Relaxed structures from a DFT study of an adlayer of atomic N on Si-terminated TaSi2(10-12)

They can include metastable forms and reference structures, such as a clean host or a free molecule. Learned potentials proposed many of the starting structures, and made any amorphous part.

A slab (NSi60Ta27), relaxed in rev-vdW-DF2 with the first 45 atoms held:
88
Lattice="14.3049 0 0 -4.6427 10.6756 0 0 0 22.5" pbc="T T F"
Si 10.787 1.638 6
Si 6.519 2.264 6.038
Si -0.298 5.197 6
Si 9.74 5.822 6.038
Si 2.923 8.755 6
Si -1.344 9.381 6.038
Si 13.721 0.529 6.488
Si 2.636 4.087 6.488
Si 5.857 7.646 6.488
Ta 8.317 0.564 6.88
Si 4.068 1.101 6.86
Ta 11.538 4.123 6.88
Si 7.289 4.66 6.86
Ta 0.454 7.681 6.88
Si 10.509 8.218 6.86
Ta 0.257 3.004 7.31
Ta 3.478 6.563 7.31
Ta 6.698 10.121 7.31
Ta 1.67 0.107 7.74
Ta 4.891 3.665 7.74
Ta 8.112 7.224 7.74
Si 9.069 3.049 7.759
Si -2.015 6.607 7.759
Si 1.205 10.166 7.759
Si 12.182 1.921 8.132
Si 1.098 5.48 8.132
Si 4.319 9.038 8.132
Si 6.761 2.045 8.581
Si 2.493 2.671 8.62
Si 9.981 5.604 8.581
Si 5.714 6.229 8.62
Si -1.103 9.162 8.581
Si 8.935 9.788 8.62
Si 9.695 0.936 9.069
Si -1.389 4.494 9.069
Si 1.831 8.053 9.069
Si 0.042 1.508 9.442
Si 3.263 5.067 9.442
Si 6.483 8.625 9.442
Ta 4.291 0.971 9.461
Ta 7.512 4.53 9.461
Ta 10.733 8.088 9.461
Ta 10.536 3.411 9.891
Ta -0.548 6.97 9.891
Ta 2.672 10.528 9.891
Ta 11.942 0.513 10.33
Si 5.046 3.44 10.311
Ta 0.866 4.066 10.296
Si 8.255 6.996 10.309
Ta 4.084 7.628 10.297
Si -2.796 10.573 10.31
Si 8.179 2.328 10.703
Si 11.404 5.873 10.687
Si 0.331 9.431 10.687
Si 2.738 2.482 11.237
Si 12.784 3.064 11.17
Si 5.922 6.012 11.248
Si 1.681 6.623 11.157
Si 9.135 9.534 11.161
Si 4.916 10.199 11.176
Si 5.656 1.353 11.711
Si 8.868 4.908 11.716
Si -2.19 8.415 11.669
Ta 3.511 4.976 12.022
Ta 6.698 8.505 12.022
Ta 0.353 1.358 12.081
Si 10.391 1.93 12.179
Si -0.685 5.476 12.229
Si 2.538 9.045 12.216
Ta 6.542 3.788 12.387
Ta 9.766 7.311 12.371
Ta 3.258 0.249 12.476
Ta 7.91 0.914 12.848
Ta 11.145 4.452 12.816
Ta 0.04 8.047 12.843
Si 1.124 3.845 12.937
Si 4.329 7.41 12.933
Si 12.338 0.164 13.044
Si 4.214 2.689 13.244
Si 7.36 6.21 13.242
N 1.492 0.179 13.411
Si 9.889 9.643 13.499
Si 12.683 2.554 13.582
Si 8.876 3.31 13.618
Si 1.752 6.28 13.567
Si -2.216 6.864 13.624
Si 4.944 9.803 13.579
Si 1.002 10.439 13.635

A slab (NSi60Ta27), relaxed in rev-vdW-DF2 with the first 45 atoms held:
88
Lattice="14.3049 0 0 -4.6427 10.6756 0 0 0 22.5" pbc="T T F"
Si 10.787 1.638 6
Si 6.519 2.264 6.038
Si -0.298 5.197 6
Si 9.74 5.822 6.038
Si 2.923 8.755 6
Si -1.344 9.381 6.038
Si 13.721 0.529 6.488
Si 2.636 4.087 6.488
Si 5.857 7.646 6.488
Ta 8.317 0.564 6.88
Si 4.068 1.101 6.86
Ta 11.538 4.123 6.88
Si 7.289 4.66 6.86
Ta 0.454 7.681 6.88
Si 10.509 8.218 6.86
Ta 0.257 3.004 7.31
Ta 3.478 6.563 7.31
Ta 6.698 10.121 7.31
Ta 1.67 0.107 7.74
Ta 4.891 3.665 7.74
Ta 8.112 7.224 7.74
Si 9.069 3.049 7.759
Si -2.015 6.607 7.759
Si 1.205 10.166 7.759
Si 12.182 1.921 8.132
Si 1.098 5.48 8.132
Si 4.319 9.038 8.132
Si 6.761 2.045 8.581
Si 2.493 2.671 8.62
Si 9.981 5.604 8.581
Si 5.714 6.229 8.62
Si -1.103 9.162 8.581
Si 8.935 9.788 8.62
Si 9.695 0.936 9.069
Si -1.389 4.494 9.069
Si 1.831 8.053 9.069
Si 0.042 1.508 9.442
Si 3.263 5.067 9.442
Si 6.483 8.625 9.442
Ta 4.291 0.971 9.461
Ta 7.512 4.53 9.461
Ta 10.733 8.088 9.461
Ta 10.536 3.411 9.891
Ta -0.548 6.97 9.891
Ta 2.672 10.528 9.891
Ta 11.938 0.525 10.313
Si 5.055 3.447 10.316
Ta 0.863 4.079 10.306
Si 8.258 7.02 10.312
Ta 4.096 7.629 10.311
Si -2.819 10.559 10.31
Si 8.181 2.306 10.7
Si 11.41 5.883 10.693
Si 0.314 9.439 10.688
Si 2.695 2.454 11.227
Si 12.777 3.084 11.171
Si 1.696 6.643 11.172
Si 4.911 10.187 11.191
Si 5.951 5.998 11.278
Si 9.136 9.594 11.266
Si 8.937 4.931 11.602
Si 5.635 1.344 11.677
Si -2.208 8.483 11.702
Ta 0.288 1.418 12.038
Ta 3.511 4.97 12.023
Ta 6.719 8.513 12.033
Si 10.414 1.952 12.211
Si -0.678 5.48 12.201
Si 2.541 9.006 12.197
Ta 3.336 0.227 12.379
Ta 6.574 3.748 12.444
Ta 9.781 7.368 12.37
Ta 0.046 8.031 12.832
Si 12.211 0.265 12.939
Ta 7.861 1.03 12.922
Si 1.139 3.832 12.947
Ta 11.143 4.501 12.855
Si 4.345 7.39 12.969
Si 4.078 2.677 13.229
Si -3.698 9.783 13.246
Si 7.471 6.24 13.275
Si 12.835 2.724 13.576
Si 1.678 6.207 13.578
Si -2.203 6.892 13.616
Si 4.876 9.792 13.602
Si 0.994 10.375 13.597
N 7.713 2.749 13.92
Si 8.797 4.111 13.943

A slab (NSi60Ta27), relaxed in rev-vdW-DF2 with the first 45 atoms held:
88
Lattice="14.3049 0 0 -4.6427 10.6756 0 0 0 22.5" pbc="T T F"
Si 10.787 1.638 6
Si 6.519 2.264 6.038
Si -0.298 5.197 6
Si 9.74 5.822 6.038
Si 2.923 8.755 6
Si -1.344 9.381 6.038
Si 13.721 0.529 6.488
Si 2.636 4.087 6.488
Si 5.857 7.646 6.488
Ta 8.317 0.564 6.88
Si 4.068 1.101 6.86
Ta 11.538 4.123 6.88
Si 7.289 4.66 6.86
Ta 0.454 7.681 6.88
Si 10.509 8.218 6.86
Ta 0.257 3.004 7.31
Ta 3.478 6.563 7.31
Ta 6.698 10.121 7.31
Ta 1.67 0.107 7.74
Ta 4.891 3.665 7.74
Ta 8.112 7.224 7.74
Si 9.069 3.049 7.759
Si -2.015 6.607 7.759
Si 1.205 10.166 7.759
Si 12.182 1.921 8.132
Si 1.098 5.48 8.132
Si 4.319 9.038 8.132
Si 6.761 2.045 8.581
Si 2.493 2.671 8.62
Si 9.981 5.604 8.581
Si 5.714 6.229 8.62
Si -1.103 9.162 8.581
Si 8.935 9.788 8.62
Si 9.695 0.936 9.069
Si -1.389 4.494 9.069
Si 1.831 8.053 9.069
Si 0.042 1.508 9.442
Si 3.263 5.067 9.442
Si 6.483 8.625 9.442
Ta 4.291 0.971 9.461
Ta 7.512 4.53 9.461
Ta 10.733 8.088 9.461
Ta 10.536 3.411 9.891
Ta -0.548 6.97 9.891
Ta 2.672 10.528 9.891
Ta 11.945 0.514 10.295
Si 5.045 3.44 10.312
Ta 0.865 4.068 10.304
Si 8.272 7.005 10.31
Ta 4.088 7.639 10.304
Si -2.815 10.565 10.311
Si 8.177 2.321 10.694
Si 11.395 5.877 10.695
Si 0.321 9.438 10.691
Si 2.729 2.462 11.241
Si 12.751 3.064 11.178
Si 1.695 6.631 11.164
Si 4.915 10.199 11.164
Si 5.923 6.017 11.255
Si 9.122 9.594 11.285
Si 5.643 1.36 11.714
Si 8.865 4.919 11.717
Si -2.226 8.481 11.706
Ta 3.508 4.964 12.036
Ta 6.721 8.529 12.032
Ta 0.284 1.454 12.054
Si 10.353 1.926 12.169
Si -0.729 5.524 12.192
Si 2.542 9.064 12.205
Ta 3.335 0.217 12.382
Ta 6.547 3.782 12.392
Ta 9.768 7.346 12.378
Ta 7.901 0.925 12.84
Ta 11.135 4.477 12.844
Ta 0.043 8.058 12.839
Si 4.355 7.466 12.932
Si 12.184 0.438 12.964
Si 1.162 4.116 12.959
Si 7.366 6.224 13.243
Si -3.704 9.78 13.247
Si 4.169 2.661 13.252
Si 8.876 3.315 13.637
Si 1.958 6.53 13.595
Si -2.223 6.894 13.642
Si 5.045 9.926 13.586
Si 1.001 10.445 13.631
N 0.372 2.773 13.734
Si 12.914 2.804 13.733

A slab (N3Si60Ta27), relaxed in rev-vdW-DF2 with the first 45 atoms held:
90
Lattice="14.3049 0 0 -4.6427 10.6756 0 0 0 22.5" pbc="T T F"
Si 10.787 1.638 6
Si 6.519 2.264 6.038
Si -0.298 5.197 6
Si 9.74 5.822 6.038
Si 2.923 8.755 6
Si -1.344 9.381 6.038
Si 13.721 0.529 6.488
Si 2.636 4.087 6.488
Si 5.857 7.646 6.488
Ta 8.317 0.564 6.88
Si 4.068 1.101 6.86
Ta 11.538 4.123 6.88
Si 7.289 4.66 6.86
Ta 0.454 7.681 6.88
Si 10.509 8.218 6.86
Ta 0.257 3.004 7.31
Ta 3.478 6.563 7.31
Ta 6.698 10.121 7.31
Ta 1.67 0.107 7.74
Ta 4.891 3.665 7.74
Ta 8.112 7.224 7.74
Si 9.069 3.049 7.759
Si -2.015 6.607 7.759
Si 1.205 10.166 7.759
Si 12.182 1.921 8.132
Si 1.098 5.48 8.132
Si 4.319 9.038 8.132
Si 6.761 2.045 8.581
Si 2.493 2.671 8.62
Si 9.981 5.604 8.581
Si 5.714 6.229 8.62
Si -1.103 9.162 8.581
Si 8.935 9.788 8.62
Si 9.695 0.936 9.069
Si -1.389 4.494 9.069
Si 1.831 8.053 9.069
Si 0.042 1.508 9.442
Si 3.263 5.067 9.442
Si 6.483 8.625 9.442
Ta 4.291 0.971 9.461
Ta 7.512 4.53 9.461
Ta 10.733 8.088 9.461
Ta 10.536 3.411 9.891
Ta -0.548 6.97 9.891
Ta 2.672 10.528 9.891
Ta 11.942 0.507 10.327
Si 5.054 3.443 10.306
Ta 0.858 4.066 10.327
Si 8.275 7.002 10.306
Ta 4.078 7.624 10.327
Si -2.81 10.56 10.306
Si 8.2 2.312 10.687
Si 11.42 5.87 10.688
Si 0.336 9.429 10.688
Si 2.728 2.447 11.16
Si 12.783 3.078 11.186
Si 5.949 6.005 11.16
Si 1.698 6.636 11.186
Si 9.169 9.564 11.16
Si 4.919 10.195 11.186
Si 5.663 1.293 11.682
Si 8.884 4.852 11.682
Si -2.2 8.41 11.682
Ta 0.324 1.359 12.04
Ta 3.544 4.917 12.04
Ta 6.765 8.476 12.04
Si 10.386 1.927 12.193
Si -0.698 5.485 12.193
Si 2.523 9.044 12.193
Ta 3.257 0.206 12.445
Ta 6.478 3.764 12.445
Ta 9.698 7.323 12.445
Ta 7.909 0.915 12.836
Ta 11.129 4.474 12.836
Ta 0.045 8.032 12.836
Si 12.339 0.183 13.062
Si 1.254 3.741 13.062
Si 4.475 7.3 13.062
N 1.487 0.211 13.394
N 4.708 3.769 13.394
N 7.929 7.328 13.394
Si 3.449 2.591 13.558
Si 12.713 2.582 13.58
Si 8.871 3.3 13.637
Si 1.63 6.141 13.58
Si 6.67 6.149 13.557
Si -2.213 6.859 13.637
Si 4.85 9.699 13.58
Si 9.891 9.708 13.558
Si 1.007 10.417 13.637

A slab (N3Si60Ta27), relaxed in rev-vdW-DF2 with the first 45 atoms held:
90
Lattice="14.3049 0 0 -4.6427 10.6756 0 0 0 22.5" pbc="T T F"
Si 10.787 1.638 6
Si 6.519 2.264 6.038
Si -0.298 5.197 6
Si 9.74 5.822 6.038
Si 2.923 8.755 6
Si -1.344 9.381 6.038
Si 13.721 0.529 6.488
Si 2.636 4.087 6.488
Si 5.857 7.646 6.488
Ta 8.317 0.564 6.88
Si 4.068 1.101 6.86
Ta 11.538 4.123 6.88
Si 7.289 4.66 6.86
Ta 0.454 7.681 6.88
Si 10.509 8.218 6.86
Ta 0.257 3.004 7.31
Ta 3.478 6.563 7.31
Ta 6.698 10.121 7.31
Ta 1.67 0.107 7.74
Ta 4.891 3.665 7.74
Ta 8.112 7.224 7.74
Si 9.069 3.049 7.759
Si -2.015 6.607 7.759
Si 1.205 10.166 7.759
Si 12.182 1.921 8.132
Si 1.098 5.48 8.132
Si 4.319 9.038 8.132
Si 6.761 2.045 8.581
Si 2.493 2.671 8.62
Si 9.981 5.604 8.581
Si 5.714 6.229 8.62
Si -1.103 9.162 8.581
Si 8.935 9.788 8.62
Si 9.695 0.936 9.069
Si -1.389 4.494 9.069
Si 1.831 8.053 9.069
Si 0.042 1.508 9.442
Si 3.263 5.067 9.442
Si 6.483 8.625 9.442
Ta 4.291 0.971 9.461
Ta 7.512 4.53 9.461
Ta 10.733 8.088 9.461
Ta 10.536 3.411 9.891
Ta -0.548 6.97 9.891
Ta 2.672 10.528 9.891
Ta 11.938 0.516 10.324
Si 5.038 3.45 10.317
Ta 0.86 4.059 10.303
Si 8.253 6.999 10.309
Ta 4.08 7.628 10.31
Si -2.795 10.583 10.3
Si 8.185 2.318 10.7
Si 11.388 5.866 10.683
Si 0.326 9.428 10.685
Si 9.154 9.562 11.141
Si 2.748 2.498 11.232
Si 12.759 3.055 11.17
Si 5.952 6.027 11.236
Si 1.664 6.63 11.182
Si 4.915 10.183 11.169
Si 5.655 1.362 11.698
Si 8.863 4.908 11.714
Si -2.205 8.422 11.673
Ta 6.732 8.516 12.03
Ta 0.351 1.407 12.091
Si 10.356 1.945 12.132
Ta 3.502 5.016 12.08
Si -0.778 5.517 12.147
Si 2.489 9.086 12.182
Ta 6.552 3.78 12.392
Ta 9.75 7.314 12.377
Ta 3.246 0.249 12.464
Ta 7.902 0.925 12.849
Ta 11.13 4.459 12.826
Ta 0.034 8.06 12.849
Si 12.294 0.382 13.041
Si 1.116 4.165 12.977
Si 4.409 7.717 12.964
Si 4.233 2.683 13.257
Si 7.375 6.204 13.255
N 1.528 0.084 13.391
Si 9.838 9.665 13.479
Si 8.882 3.313 13.637
Si -2.221 6.88 13.65
Si 5.234 10.133 13.599
N 0.341 2.809 13.741
Si 12.886 2.787 13.742
N 3.626 6.378 13.748
Si 0.996 10.47 13.656
Si 1.875 6.456 13.761

A slab (N3Si60Ta27), relaxed in rev-vdW-DF2 with the first 45 atoms held:
90
Lattice="14.3049 0 0 -4.6427 10.6756 0 0 0 22.5" pbc="T T F"
Si 10.787 1.638 6
Si 6.519 2.264 6.038
Si -0.298 5.197 6
Si 9.74 5.822 6.038
Si 2.923 8.755 6
Si -1.344 9.381 6.038
Si 13.721 0.529 6.488
Si 2.636 4.087 6.488
Si 5.857 7.646 6.488
Ta 8.317 0.564 6.88
Si 4.068 1.101 6.86
Ta 11.538 4.123 6.88
Si 7.289 4.66 6.86
Ta 0.454 7.681 6.88
Si 10.509 8.218 6.86
Ta 0.257 3.004 7.31
Ta 3.478 6.563 7.31
Ta 6.698 10.121 7.31
Ta 1.67 0.107 7.74
Ta 4.891 3.665 7.74
Ta 8.112 7.224 7.74
Si 9.069 3.049 7.759
Si -2.015 6.607 7.759
Si 1.205 10.166 7.759
Si 12.182 1.921 8.132
Si 1.098 5.48 8.132
Si 4.319 9.038 8.132
Si 6.761 2.045 8.581
Si 2.493 2.671 8.62
Si 9.981 5.604 8.581
Si 5.714 6.229 8.62
Si -1.103 9.162 8.581
Si 8.935 9.788 8.62
Si 9.695 0.936 9.069
Si -1.389 4.494 9.069
Si 1.831 8.053 9.069
Si 0.042 1.508 9.442
Si 3.263 5.067 9.442
Si 6.483 8.625 9.442
Ta 4.291 0.971 9.461
Ta 7.512 4.53 9.461
Ta 10.733 8.088 9.461
Ta 10.536 3.411 9.891
Ta -0.548 6.97 9.891
Ta 2.672 10.528 9.891
Ta 11.935 0.523 10.332
Si 5.067 3.452 10.318
Ta 0.859 4.07 10.338
Si 8.248 7.01 10.318
Ta 4.091 7.617 10.295
Si -2.807 10.567 10.301
Si 8.199 2.289 10.681
Si 11.42 5.879 10.688
Si 0.322 9.427 10.672
Si 2.737 2.463 11.174
Si 12.795 3.071 11.184
Si 5.986 6.024 11.239
Si 1.689 6.631 11.171
Si 9.133 9.549 11.16
Si 4.913 10.177 11.171
Si 8.948 4.939 11.597
Si 5.653 1.306 11.66
Si -2.185 8.421 11.661
Ta 6.692 8.501 12.037
Ta 0.332 1.342 12.06
Ta 3.57 4.958 12.052
Si 10.425 1.95 12.179
Si -0.695 5.481 12.188
Si 2.528 9.005 12.19
Ta 3.262 0.214 12.438
Ta 9.788 7.333 12.351
Ta 6.496 3.77 12.534
Ta 11.155 4.476 12.828
Ta 0.05 8.036 12.822
Ta 7.858 1.056 12.925
Si 12.325 0.183 13.016
Si 4.301 7.451 12.95
Si 1.274 3.737 13.085
Si 7.511 6.268 13.31
N 1.491 0.177 13.396
N 4.719 3.849 13.424
Si 9.896 9.647 13.503
Si 3.477 2.619 13.56
Si 12.756 2.615 13.587
Si 1.623 6.137 13.58
Si -2.204 6.875 13.613
Si 4.954 9.871 13.588
Si 1.006 10.371 13.612
N 7.76 2.774 13.906
Si 8.798 4.175 13.965

A slab (N3Si60Ta27), relaxed in rev-vdW-DF2 with the first 45 atoms held:
90
Lattice="14.3049 0 0 -4.6427 10.6756 0 0 0 22.5" pbc="T T F"
Si 10.787 1.638 6
Si 6.519 2.264 6.038
Si -0.298 5.197 6
Si 9.74 5.822 6.038
Si 2.923 8.755 6
Si -1.344 9.381 6.038
Si 13.721 0.529 6.488
Si 2.636 4.087 6.488
Si 5.857 7.646 6.488
Ta 8.317 0.564 6.88
Si 4.068 1.101 6.86
Ta 11.538 4.123 6.88
Si 7.289 4.66 6.86
Ta 0.454 7.681 6.88
Si 10.509 8.218 6.86
Ta 0.257 3.004 7.31
Ta 3.478 6.563 7.31
Ta 6.698 10.121 7.31
Ta 1.67 0.107 7.74
Ta 4.891 3.665 7.74
Ta 8.112 7.224 7.74
Si 9.069 3.049 7.759
Si -2.015 6.607 7.759
Si 1.205 10.166 7.759
Si 12.182 1.921 8.132
Si 1.098 5.48 8.132
Si 4.319 9.038 8.132
Si 6.761 2.045 8.581
Si 2.493 2.671 8.62
Si 9.981 5.604 8.581
Si 5.714 6.229 8.62
Si -1.103 9.162 8.581
Si 8.935 9.788 8.62
Si 9.695 0.936 9.069
Si -1.389 4.494 9.069
Si 1.831 8.053 9.069
Si 0.042 1.508 9.442
Si 3.263 5.067 9.442
Si 6.483 8.625 9.442
Ta 4.291 0.971 9.461
Ta 7.512 4.53 9.461
Ta 10.733 8.088 9.461
Ta 10.536 3.411 9.891
Ta -0.548 6.97 9.891
Ta 2.672 10.528 9.891
Ta 11.942 0.504 10.322
Si 5.035 3.437 10.308
Ta 0.86 4.073 10.296
Si 8.286 7.01 10.316
Ta 4.077 7.63 10.326
Si -2.802 10.581 10.314
Si 8.176 2.317 10.687
Si 11.422 5.85 10.682
Si 0.333 9.439 10.682
Si 2.735 2.487 11.224
Si 12.778 3.038 11.165
Si 5.918 5.98 11.16
Si 1.687 6.625 11.161
Si 9.168 9.564 11.193
Si 4.932 10.186 11.171
Si -2.162 8.441 11.642
Si 5.655 1.341 11.698
Si 8.873 4.843 11.654
Ta 3.485 4.951 12.017
Ta 0.353 1.384 12.061
Ta 6.768 8.456 12.057
Si 10.398 1.885 12.198
Si -0.694 5.503 12.199
Si 2.54 9.051 12.171
Ta 6.548 3.751 12.36
Ta 3.248 0.273 12.467
Ta 9.722 7.282 12.559
Ta 7.912 0.883 12.818
Si 1.077 3.898 12.937
Ta 11.087 4.544 12.87
Ta 0.08 8.064 12.852
Si 4.451 7.303 13.031
Si 12.348 0.189 13.069
Si 4.216 2.682 13.24
N 1.499 0.252 13.429
N 7.9 7.328 13.409
Si 6.657 6.086 13.506
Si 12.697 2.602 13.591
Si 8.853 3.228 13.601
Si 1.839 6.332 13.574
Si 4.853 9.7 13.579
Si 9.889 9.746 13.62
Si 1.006 10.457 13.633
Si -2.028 7.173 13.867
N 10.858 6.225 13.99

A slab (N6Si60Ta27), relaxed in rev-vdW-DF2 with the first 45 atoms held:
93
Lattice="14.3049 0 0 -4.6427 10.6756 0 0 0 22.5" pbc="T T F"
Si 10.787 1.638 6
Si 6.519 2.264 6.038
Si -0.298 5.197 6
Si 9.74 5.822 6.038
Si 2.923 8.755 6
Si -1.344 9.381 6.038
Si 13.721 0.529 6.488
Si 2.636 4.087 6.488
Si 5.857 7.646 6.488
Ta 8.317 0.564 6.88
Si 4.068 1.101 6.86
Ta 11.538 4.123 6.88
Si 7.289 4.66 6.86
Ta 0.454 7.681 6.88
Si 10.509 8.218 6.86
Ta 0.257 3.004 7.31
Ta 3.478 6.563 7.31
Ta 6.698 10.121 7.31
Ta 1.67 0.107 7.74
Ta 4.891 3.665 7.74
Ta 8.112 7.224 7.74
Si 9.069 3.049 7.759
Si -2.015 6.607 7.759
Si 1.205 10.166 7.759
Si 12.182 1.921 8.132
Si 1.098 5.48 8.132
Si 4.319 9.038 8.132
Si 6.761 2.045 8.581
Si 2.493 2.671 8.62
Si 9.981 5.604 8.581
Si 5.714 6.229 8.62
Si -1.103 9.162 8.581
Si 8.935 9.788 8.62
Si 9.695 0.936 9.069
Si -1.389 4.494 9.069
Si 1.831 8.053 9.069
Si 0.042 1.508 9.442
Si 3.263 5.067 9.442
Si 6.483 8.625 9.442
Ta 4.291 0.971 9.461
Ta 7.512 4.53 9.461
Ta 10.733 8.088 9.461
Ta 10.536 3.411 9.891
Ta -0.548 6.97 9.891
Ta 2.672 10.528 9.891
Ta 11.938 0.505 10.309
Si 5.044 3.469 10.304
Ta 0.85 4.06 10.315
Si 8.28 7.024 10.305
Ta 4.064 7.632 10.329
Si -2.811 10.575 10.325
Si 8.187 2.313 10.666
Si 11.416 5.865 10.668
Si 0.328 9.414 10.7
Si 2.719 2.437 11.174
Si 12.748 3.07 11.179
Si 5.952 6.062 11.174
Si 1.686 6.603 11.182
Si 9.182 9.612 11.197
Si 4.894 10.183 11.19
Si 5.696 1.306 11.636
Si 8.916 4.881 11.643
Si -2.198 8.464 11.66
Ta 0.266 1.44 12.071
Si 10.307 1.967 12.129
Ta 3.544 4.924 12.105
Si -0.745 5.475 12.117
Ta 6.8 8.527 12.103
Si 2.483 9.089 12.13
Ta 6.49 3.799 12.433
Ta 9.75 7.368 12.428
Ta 3.344 0.151 12.475
Ta 7.936 0.953 12.835
Ta 11.124 4.482 12.843
Ta 0.021 8.087 12.898
Si 12.212 0.618 12.973
Si 1.204 4.118 13.019
Si 4.465 7.658 13.055
Si -3.724 9.818 13.237
N 4.801 3.579 13.37
N 8.053 7.229 13.379
Si 3.421 2.575 13.566
Si 6.707 6.198 13.59
Si -2.208 6.804 13.644
Si 8.868 3.377 13.661
N 0.361 2.78 13.758
Si 12.922 2.869 13.769
N 3.585 6.345 13.774
Si 1.833 6.402 13.755
N 6.822 9.95 13.763
Si 5.068 9.954 13.785
Si 5.852 0.003 13.879
N -0.256 9.79 13.989

A slab (N6Si60Ta27), relaxed in rev-vdW-DF2 with the first 45 atoms held:
93
Lattice="14.3049 0 0 -4.6427 10.6756 0 0 0 22.5" pbc="T T F"
Si 10.787 1.638 6
Si 6.519 2.264 6.038
Si -0.298 5.197 6
Si 9.74 5.822 6.038
Si 2.923 8.755 6
Si -1.344 9.381 6.038
Si 13.721 0.529 6.488
Si 2.636 4.087 6.488
Si 5.857 7.646 6.488
Ta 8.317 0.564 6.88
Si 4.068 1.101 6.86
Ta 11.538 4.123 6.88
Si 7.289 4.66 6.86
Ta 0.454 7.681 6.88
Si 10.509 8.218 6.86
Ta 0.257 3.004 7.31
Ta 3.478 6.563 7.31
Ta 6.698 10.121 7.31
Ta 1.67 0.107 7.74
Ta 4.891 3.665 7.74
Ta 8.112 7.224 7.74
Si 9.069 3.049 7.759
Si -2.015 6.607 7.759
Si 1.205 10.166 7.759
Si 12.182 1.921 8.132
Si 1.098 5.48 8.132
Si 4.319 9.038 8.132
Si 6.761 2.045 8.581
Si 2.493 2.671 8.62
Si 9.981 5.604 8.581
Si 5.714 6.229 8.62
Si -1.103 9.162 8.581
Si 8.935 9.788 8.62
Si 9.695 0.936 9.069
Si -1.389 4.494 9.069
Si 1.831 8.053 9.069
Si 0.042 1.508 9.442
Si 3.263 5.067 9.442
Si 6.483 8.625 9.442
Ta 4.291 0.971 9.461
Ta 7.512 4.53 9.461
Ta 10.733 8.088 9.461
Ta 10.536 3.411 9.891
Ta -0.548 6.97 9.891
Ta 2.672 10.528 9.891
Ta 11.935 0.506 10.303
Si 5.079 3.439 10.332
Ta 0.856 4.071 10.297
Si 8.29 7.018 10.309
Ta 4.069 7.61 10.283
Si -2.839 10.572 10.317
Si 8.186 2.279 10.694
Si 11.407 5.863 10.685
Si 0.302 9.437 10.668
Si 2.692 2.447 11.186
Si 12.76 3.048 11.185
Si 5.964 6.024 11.229
Si 1.693 6.619 11.174
Si 9.199 9.633 11.223
Si 4.887 10.111 11.175
Si 5.631 1.32 11.703
Si 8.911 4.905 11.684
Si -2.203 8.466 11.651
Ta 6.782 8.47 12.021
Si 10.318 2.022 12.119
Ta 3.542 4.885 12.061
Si -0.734 5.519 12.129
Si 2.449 9.065 12.145
Ta 0.245 1.431 12.15
Ta 3.314 0.212 12.382
Ta 9.699 7.409 12.453
Ta 6.492 3.741 12.568
Ta 0.012 8.051 12.811
Si 11.797 0.288 12.943
Ta 7.863 0.967 12.895
Si 1.211 4.169 12.941
Ta 11.206 4.473 12.859
Si 3.954 7.363 12.898
Si -3.54 9.722 13.281
Si 3.693 2.504 13.482
N 4.727 3.893 13.515
N 8.02 7.532 13.476
N 0.467 2.853 13.74
Si 1.815 6.431 13.682
Si -2.206 6.918 13.65
Si 5.115 9.821 13.734
Si 1 10.329 13.671
N 13.084 1.014 13.789
N 5.392 7.965 13.77
Si 13.018 2.77 13.925
Si 9.06 3.666 13.877
Si 6.665 6.547 13.928
N 7.665 2.671 13.988

A slab (N6Si60Ta27), relaxed in rev-vdW-DF2 with the first 45 atoms held:
93
Lattice="14.3049 0 0 -4.6427 10.6756 0 0 0 22.5" pbc="T T F"
Si 10.787 1.638 6
Si 6.519 2.264 6.038
Si -0.298 5.197 6
Si 9.74 5.822 6.038
Si 2.923 8.755 6
Si -1.344 9.381 6.038
Si 13.721 0.529 6.488
Si 2.636 4.087 6.488
Si 5.857 7.646 6.488
Ta 8.317 0.564 6.88
Si 4.068 1.101 6.86
Ta 11.538 4.123 6.88
Si 7.289 4.66 6.86
Ta 0.454 7.681 6.88
Si 10.509 8.218 6.86
Ta 0.257 3.004 7.31
Ta 3.478 6.563 7.31
Ta 6.698 10.121 7.31
Ta 1.67 0.107 7.74
Ta 4.891 3.665 7.74
Ta 8.112 7.224 7.74
Si 9.069 3.049 7.759
Si -2.015 6.607 7.759
Si 1.205 10.166 7.759
Si 12.182 1.921 8.132
Si 1.098 5.48 8.132
Si 4.319 9.038 8.132
Si 6.761 2.045 8.581
Si 2.493 2.671 8.62
Si 9.981 5.604 8.581
Si 5.714 6.229 8.62
Si -1.103 9.162 8.581
Si 8.935 9.788 8.62
Si 9.695 0.936 9.069
Si -1.389 4.494 9.069
Si 1.831 8.053 9.069
Si 0.042 1.508 9.442
Si 3.263 5.067 9.442
Si 6.483 8.625 9.442
Ta 4.291 0.971 9.461
Ta 7.512 4.53 9.461
Ta 10.733 8.088 9.461
Ta 10.536 3.411 9.891
Ta -0.548 6.97 9.891
Ta 2.672 10.528 9.891
Ta 11.929 0.506 10.311
Si 5.054 3.482 10.313
Ta 0.863 4.052 10.319
Si 8.253 7.012 10.313
Ta 4.063 7.628 10.324
Si -2.814 10.577 10.313
Si 8.207 2.313 10.675
Si 11.394 5.867 10.677
Si 0.341 9.387 10.673
Si 2.759 2.487 11.245
Si 12.772 3.061 11.182
Si 5.979 6.086 11.214
Si 1.684 6.609 11.176
Si 9.165 9.585 11.176
Si 4.883 10.197 11.183
Si 5.755 1.361 11.566
Si 8.898 4.939 11.681
Si -2.217 8.427 11.65
Ta 0.329 1.393 12.104
Si 10.343 1.95 12.131
Ta 3.568 4.98 12.113
Si -0.756 5.453 12.099
Ta 6.718 8.577 12.072
Si 2.483 9.117 12.138
Ta 6.537 3.858 12.419
Ta 9.765 7.331 12.375
Ta 3.267 0.179 12.505
Ta 11.136 4.473 12.84
Ta 7.924 0.972 12.863
Ta 0.003 8.152 12.914
Si 12.292 0.568 12.99
Si 1.181 4.181 13.019
Si 4.393 7.725 12.959
Si 7.451 6.268 13.261
N 1.558 0.157 13.437
N 4.865 3.783 13.41
Si 9.97 9.656 13.529
Si -2.201 6.805 13.624
Si 3.667 2.609 13.748
Si 12.945 2.877 13.749
Si 8.891 3.363 13.655
N 0.379 2.842 13.771
N 3.602 6.434 13.778
Si 1.862 6.473 13.761
N 6.822 9.914 13.757
Si 5.077 10.005 13.778
N -0.054 9.873 13.86
Si 5.52 0.663 13.982
